Relaxed structures from a DFT study of an adlayer of atomic Pt on Pt(111)

They can include metastable forms and reference structures, such as a clean host or a free molecule. Learned potentials proposed many of the starting structures, and made any amorphous part.

A slab (Pt96), relaxed in rev-vdW-DF2 with the first 38 atoms held:
96
Lattice="12.1874 0 0 -6.0937 10.5546 0 0 0 22.5" pbc="T T F"
Pt 0 0 6
Pt 4.811 0.555 6
Pt 9.622 1.111 6
Pt 2.245 1.667 6
Pt 7.056 2.222 6
Pt -0.321 2.777 6
Pt 4.49 3.333 6
Pt 9.301 3.889 6
Pt 1.924 4.444 6
Pt 6.735 5 6
Pt -0.641 5.555 6
Pt 4.169 6.111 6
Pt -3.207 6.666 6
Pt 1.604 7.222 6
Pt 6.414 7.777 6
Pt -0.962 8.333 6
Pt 3.849 8.888 6
Pt -3.528 9.444 6
Pt 1.283 9.999 6
Pt 3.207 0.37 8.283
Pt 8.018 0.926 8.283
Pt 0.641 1.481 8.283
Pt 5.452 2.037 8.283
Pt 10.263 2.592 8.283
Pt 2.886 3.148 8.283
Pt 7.697 3.703 8.283
Pt 0.321 4.259 8.283
Pt 5.132 4.814 8.283
Pt -2.245 5.37 8.283
Pt 2.566 5.925 8.283
Pt 7.377 6.481 8.283
Pt 0 7.036 8.283
Pt 4.811 7.592 8.283
Pt -2.566 8.147 8.283
Pt 2.245 8.703 8.283
Pt -5.132 9.258 8.283
Pt -0.321 9.814 8.283
Pt 4.49 10.369 8.283
Pt 1.588 0.192 10.537
Pt 11.233 1.307 10.525
Pt 3.858 1.843 10.528
Pt 8.677 2.393 10.549
Pt 6.1 3.497 10.536
Pt -1.276 4.082 10.544
Pt 0.98 5.77 10.543
Pt 5.78 6.291 10.526
Pt -1.611 6.86 10.538
Pt -4.188 7.961 10.542
Pt 0.651 8.528 10.547
Pt 6.428 0.73 10.554
Pt 1.291 2.977 10.558
Pt 3.531 4.655 10.553
Pt 8.337 5.178 10.559
Pt 3.232 7.453 10.575
Pt 5.412 9.067 10.586
Pt -1.941 9.618 10.556
Pt 2.916 10.147 10.572
Pt 4.784 0.543 12.815
Pt 9.631 1.058 12.77
Pt 2.253 1.663 12.816
Pt 7.09 2.21 12.82
Pt -0.31 2.762 12.825
Pt 4.477 3.331 12.784
Pt 9.29 3.898 12.836
Pt 1.913 4.477 12.828
Pt 6.68 5.007 12.811
Pt -0.653 5.564 12.79
Pt 4.158 6.164 12.787
Pt -3.235 6.649 12.821
Pt 1.662 7.277 12.787
Pt 6.326 7.808 12.786
Pt -0.949 8.351 12.815
Pt -3.58 9.436 12.814
Pt 1.359 9.998 12.799
Pt 6.007 10.517 12.765
Pt 2.822 8.694 14.851
Pt 5.417 9.18 15.04
Pt 5.436 2.141 15.118
Pt 0.213 1.144 15.186
Pt -1.55 3.151 15.232
Pt 3.693 4.164 15.226
Pt 8.907 5.178 15.238
Pt 1.949 6.161 15.218
Pt -2.4 7.697 15.191
Pt 0.212 8.178 15.237
Pt 7.175 0.138 15.325
Pt 9.782 0.618 15.32
Pt 8.046 2.654 15.299
Pt 1.067 3.659 15.263
Pt 4.554 6.696 15.312
Pt 7.17 7.174 15.254
Pt -1.534 10.189 15.327
Pt 2.818 1.648 15.386
Pt 6.292 4.667 15.384
Pt -0.664 5.669 15.39
Pt -4.149 9.696 15.36

A slab (Pt96), relaxed in rev-vdW-DF2 with the first 38 atoms held:
96
Lattice="12.1874 0 0 -6.0937 10.5546 0 0 0 22.5" pbc="T T F"
Pt 0 0 6
Pt 4.811 0.555 6
Pt 9.622 1.111 6
Pt 2.245 1.667 6
Pt 7.056 2.222 6
Pt -0.321 2.777 6
Pt 4.49 3.333 6
Pt 9.301 3.889 6
Pt 1.924 4.444 6
Pt 6.735 5 6
Pt -0.641 5.555 6
Pt 4.169 6.111 6
Pt -3.207 6.666 6
Pt 1.604 7.222 6
Pt 6.414 7.777 6
Pt -0.962 8.333 6
Pt 3.849 8.888 6
Pt -3.528 9.444 6
Pt 1.283 9.999 6
Pt 3.207 0.37 8.283
Pt 8.018 0.926 8.283
Pt 0.641 1.481 8.283
Pt 5.452 2.037 8.283
Pt 10.263 2.592 8.283
Pt 2.886 3.148 8.283
Pt 7.697 3.703 8.283
Pt 0.321 4.259 8.283
Pt 5.132 4.814 8.283
Pt -2.245 5.37 8.283
Pt 2.566 5.925 8.283
Pt 7.377 6.481 8.283
Pt 0 7.036 8.283
Pt 4.811 7.592 8.283
Pt -2.566 8.147 8.283
Pt 2.245 8.703 8.283
Pt -5.132 9.258 8.283
Pt -0.321 9.814 8.283
Pt 4.49 10.369 8.283
Pt 1.614 0.205 10.544
Pt 6.427 0.731 10.537
Pt 11.224 1.295 10.541
Pt 8.658 2.396 10.548
Pt 1.267 2.975 10.548
Pt 8.336 5.185 10.548
Pt 0.955 5.731 10.541
Pt 5.778 6.301 10.546
Pt -1.607 6.854 10.542
Pt 3.215 7.392 10.54
Pt -4.158 7.981 10.545
Pt 0.647 8.507 10.544
Pt 5.464 9.072 10.543
Pt -1.917 9.641 10.538
Pt 2.898 10.164 10.545
Pt 3.85 1.875 10.555
Pt 6.084 3.521 10.553
Pt -1.301 4.074 10.553
Pt 3.523 4.611 10.583
Pt 0.006 0.007 12.815
Pt 4.755 0.553 12.782
Pt 9.621 1.095 12.829
Pt 2.226 1.696 12.824
Pt 7.018 2.223 12.802
Pt -0.322 2.762 12.835
Pt 9.312 3.845 12.847
Pt 6.73 4.995 12.815
Pt -0.604 5.52 12.815
Pt 4.19 6.123 12.808
Pt -3.208 6.61 12.804
Pt 1.63 7.251 12.782
Pt 6.428 7.79 12.835
Pt -0.994 8.312 12.796
Pt 3.864 8.911 12.836
Pt -3.553 9.441 12.835
Pt 1.253 10.028 12.816
Pt 1.964 4.452 12.864
Pt 4.456 3.35 12.964
Pt 6.234 3.598 15.127
Pt 2.801 6.539 15.133
Pt 0.161 7.104 15.102
Pt 7.136 1.067 15.25
Pt 4.478 1.65 15.188
Pt 8 5.6 15.232
Pt 5.382 6.092 15.188
Pt -2.459 7.641 15.192
Pt 1.928 9.095 15.239
Pt -0.713 9.658 15.165
Pt 1.039 4.582 15.298
Pt -1.593 5.1 15.282
Pt 0.161 0.089 15.422
Pt 9.74 0.572 15.4
Pt 1.909 2.119 15.36
Pt -0.717 2.601 15.417
Pt 8.856 3.079 15.359
Pt 7.127 8.122 15.381
Pt 4.535 8.616 15.38
Pt -3.332 10.151 15.372

A slab (Pt97), relaxed in rev-vdW-DF2 with the first 38 atoms held:
97
Lattice="12.1874 0 0 -6.0937 10.5546 0 0 0 22.5" pbc="T T F"
Pt 0 0 6
Pt 4.811 0.555 6
Pt 9.622 1.111 6
Pt 2.245 1.667 6
Pt 7.056 2.222 6
Pt -0.321 2.777 6
Pt 4.49 3.333 6
Pt 9.301 3.889 6
Pt 1.924 4.444 6
Pt 6.735 5 6
Pt -0.641 5.555 6
Pt 4.169 6.111 6
Pt -3.207 6.666 6
Pt 1.604 7.222 6
Pt 6.414 7.777 6
Pt -0.962 8.333 6
Pt 3.849 8.888 6
Pt -3.528 9.444 6
Pt 1.283 9.999 6
Pt 3.207 0.37 8.283
Pt 8.018 0.926 8.283
Pt 0.641 1.481 8.283
Pt 5.452 2.037 8.283
Pt 10.263 2.592 8.283
Pt 2.886 3.148 8.283
Pt 7.697 3.703 8.283
Pt 0.321 4.259 8.283
Pt 5.132 4.814 8.283
Pt -2.245 5.37 8.283
Pt 2.566 5.925 8.283
Pt 7.377 6.481 8.283
Pt 0 7.036 8.283
Pt 4.811 7.592 8.283
Pt -2.566 8.147 8.283
Pt 2.245 8.703 8.283
Pt -5.132 9.258 8.283
Pt -0.321 9.814 8.283
Pt 4.49 10.369 8.283
Pt 6.403 0.744 10.544
Pt 11.232 1.29 10.549
Pt 3.835 1.853 10.546
Pt 8.67 2.409 10.547
Pt 1.284 2.969 10.543
Pt 6.093 3.514 10.542
Pt -1.268 4.087 10.547
Pt 3.53 4.629 10.547
Pt 0.972 5.755 10.547
Pt 5.785 6.279 10.546
Pt -1.591 6.86 10.542
Pt 3.217 7.404 10.543
Pt -4.163 7.951 10.541
Pt 5.463 9.056 10.546
Pt -1.931 9.635 10.541
Pt 2.889 10.184 10.549
Pt 1.596 0.183 10.552
Pt 8.352 5.176 10.551
Pt 0.648 8.53 10.551
Pt 4.83 0.557 12.833
Pt 9.63 1.101 12.824
Pt 2.282 1.623 12.833
Pt 7.09 2.248 12.802
Pt -0.302 2.725 12.807
Pt 4.537 3.347 12.804
Pt 9.324 3.891 12.841
Pt 1.916 4.399 12.804
Pt 6.758 5.04 12.831
Pt -0.65 5.534 12.838
Pt 4.141 6.138 12.807
Pt -3.183 6.666 12.824
Pt 1.551 7.208 12.828
Pt 6.416 7.776 12.835
Pt -0.978 8.344 12.825
Pt 3.812 8.892 12.807
Pt -3.524 9.418 12.824
Pt 1.264 10.004 12.841
Pt 6.107 10.517 12.845
Pt 11.076 1.646 15.218
Pt 8.461 2.146 15.202
Pt 5.843 2.632 15.212
Pt 3.219 3.132 15.163
Pt 0.62 3.662 15.213
Pt 4.996 5.145 15.18
Pt 2.369 5.679 15.159
Pt 4.126 7.668 15.22
Pt 3.245 10.183 15.211
Pt 6.713 0.132 15.339
Pt 1.486 1.126 15.333
Pt -1.979 4.168 15.342
Pt 7.602 4.652 15.332
Pt 1.499 8.189 15.314
Pt 4.098 0.626 15.372
Pt -0.241 6.179 15.369
Pt -2.852 6.668 15.412
Pt 6.73 7.161 15.384
Pt -1.113 8.68 15.412
Pt -3.728 9.175 15.414
Pt 5.855 9.673 15.355

A slab (Pt97), relaxed in rev-vdW-DF2 with the first 38 atoms held:
97
Lattice="12.1874 0 0 -6.0937 10.5546 0 0 0 22.5" pbc="T T F"
Pt 0 0 6
Pt 4.811 0.555 6
Pt 9.622 1.111 6
Pt 2.245 1.667 6
Pt 7.056 2.222 6
Pt -0.321 2.777 6
Pt 4.49 3.333 6
Pt 9.301 3.889 6
Pt 1.924 4.444 6
Pt 6.735 5 6
Pt -0.641 5.555 6
Pt 4.169 6.111 6
Pt -3.207 6.666 6
Pt 1.604 7.222 6
Pt 6.414 7.777 6
Pt -0.962 8.333 6
Pt 3.849 8.888 6
Pt -3.528 9.444 6
Pt 1.283 9.999 6
Pt 3.207 0.37 8.283
Pt 8.018 0.926 8.283
Pt 0.641 1.481 8.283
Pt 5.452 2.037 8.283
Pt 10.263 2.592 8.283
Pt 2.886 3.148 8.283
Pt 7.697 3.703 8.283
Pt 0.321 4.259 8.283
Pt 5.132 4.814 8.283
Pt -2.245 5.37 8.283
Pt 2.566 5.925 8.283
Pt 7.377 6.481 8.283
Pt 0 7.036 8.283
Pt 4.811 7.592 8.283
Pt -2.566 8.147 8.283
Pt 2.245 8.703 8.283
Pt -5.132 9.258 8.283
Pt -0.321 9.814 8.283
Pt 4.49 10.369 8.283
Pt 1.611 0.178 10.534
Pt 6.416 0.741 10.544
Pt 11.219 1.297 10.541
Pt 3.857 1.845 10.536
Pt -1.286 4.075 10.535
Pt 3.537 4.637 10.534
Pt 8.34 5.192 10.537
Pt 0.969 5.749 10.54
Pt 5.785 6.297 10.536
Pt -4.169 7.956 10.541
Pt 0.646 8.517 10.541
Pt 2.89 10.188 10.546
Pt 8.662 2.411 10.562
Pt 1.288 2.967 10.558
Pt 6.092 3.509 10.559
Pt -1.588 6.851 10.556
Pt 3.217 7.409 10.566
Pt 5.452 9.085 10.554
Pt -1.925 9.627 10.563
Pt 0.008 0.012 12.827
Pt 4.793 0.528 12.839
Pt 9.609 1.137 12.845
Pt 2.243 1.672 12.8
Pt 7.037 2.217 12.848
Pt -0.315 2.78 12.804
Pt 4.475 3.332 12.828
Pt 9.298 3.907 12.826
Pt 1.924 4.443 12.813
Pt 6.723 4.982 12.81
Pt -0.631 5.546 12.831
Pt 4.188 6.103 12.829
Pt -3.192 6.66 12.816
Pt 1.637 7.221 12.835
Pt 6.409 7.792 12.812
Pt -0.957 8.318 12.838
Pt 3.853 8.905 12.844
Pt -3.545 9.432 12.837
Pt 1.28 9.999 12.801
Pt 7.348 6.438 15.121
Pt 1.252 2.921 15.155
Pt 0.37 7.439 15.232
Pt 3.869 10.447 15.245
Pt 2.995 0.902 15.26
Pt 5.614 1.423 15.258
Pt 8.223 1.911 15.278
Pt -1.365 2.417 15.256
Pt 6.474 3.926 15.285
Pt 2.129 5.437 15.289
Pt -2.228 6.941 15.309
Pt 2.985 7.941 15.255
Pt 5.605 8.45 15.294
Pt -1.358 9.465 15.259
Pt 0.386 0.406 15.398
Pt 3.862 3.424 15.389
Pt 9.09 4.429 15.392
Pt -0.492 4.924 15.389
Pt 4.736 5.933 15.397
Pt -3.972 8.95 15.396
Pt 1.252 9.955 15.403
